Relaxed structures: In0.5Al0.5P/In0.25Ga0.75As0.6875P0.3125 on GaAs(001)

Each layer is strained to the substrate's lattice, and an alloy is one quasirandom cell.

A superlattice of the two layers (Al12As18Ga19In17P30), relaxed in r2SCAN:
96
Lattice="7.9917 0 0 0 7.9917 0 0 0 34.24" pbc="T T T"
Al 4.013 4.006 0.643
Al 7.972 4.001 0.631
Al 4.007 7.977 0.614
In 7.978 7.986 0.644
P 1.995 3.991 1.895
P 2.118 0.005 2.007
P 5.993 4.082 1.979
P 5.871 7.902 2.075
Al 5.96 5.963 3.445
In 2.041 2.034 3.495
In 5.956 2.025 3.486
In 2.036 5.959 3.486
P 7.875 5.992 4.824
P 4.121 5.877 4.943
P 0 1.994 4.959
P 4.001 2.104 5.081
Al 4.031 4.031 6.428
In 7.952 4.034 6.428
In 4.033 7.948 6.426
In 7.951 7.948 6.427
P 2.106 4.114 7.797
P 5.879 3.999 7.913
P 1.996 7.884 7.911
P 5.992 0 8.025
In 2.037 2.034 9.272
Al 5.96 2.029 9.274
Al 2.032 5.965 9.262
Al 5.962 5.966 9.267
P 7.99 5.877 10.517
P 7.881 2.109 10.633
P 4.001 6.001 10.636
P 4.115 1.99 10.753
Al 4.028 4.031 11.989
Al 7.954 4.033 11.996
Al 4.037 7.955 12.034
In 7.946 7.953 11.988
P 2.004 4.003 13.223
P 2.085 7.991 13.348
P 5.979 4.123 13.359
P 5.902 7.876 13.501
In 2.03 2.043 14.817
In 5.968 2.052 14.838
In 2.024 5.955 14.83
Al 5.967 5.947 14.883
P 7.91 5.879 16.249
P 0.012 2.111 16.319
P 4.076 5.966 16.334
P 3.99 2.019 16.401
Ga 4.007 7.978 17.644
Ga 0.027 4.008 17.715
Ga 3.972 4.005 17.701
In 7.98 7.976 17.675
P 2.022 4.007 19.067
As 5.972 3.996 19.113
As 5.878 0.005 19.18
As 2.113 7.989 19.153
Ga 2.055 2.071 20.488
Ga 2.056 5.928 20.47
Ga 5.931 5.981 20.541
Ga 5.939 2.017 20.554
As 0.014 2.02 21.834
As 0.021 5.979 21.783
As 3.984 2.027 22.045
As 3.965 5.97 22.013
In 0.036 7.967 23.411
Ga 3.963 7.976 23.447
Ga 4.014 4.018 23.485
In 7.974 4.03 23.464
P 5.893 4.103 24.888
As 5.914 7.886 24.906
As 2.096 4.003 24.978
As 2.077 7.984 25.008
In 5.985 2.055 26.342
Ga 2.011 2.015 26.388
Ga 5.94 5.929 26.379
Ga 2.041 5.974 26.417
P 0.095 2.107 27.74
P 7.988 5.884 27.657
P 3.991 5.98 27.804
As 3.911 1.996 27.891
Ga 0.068 4.016 29.139
In 0.013 7.971 29.102
Ga 3.936 4.053 29.207
Ga 3.984 7.921 29.198
As 6.001 4.005 30.525
P 1.998 4.023 30.574
As 5.927 7.981 30.646
As 2.066 7.972 30.678
Ga 5.965 2.035 31.983
Ga 2.029 2.074 31.978
Ga 2.014 5.922 32
Ga 5.978 5.955 32
As 7.983 2.095 33.356
As 7.99 5.895 33.365
As 3.997 5.968 33.44
As 4.008 2.02 33.455
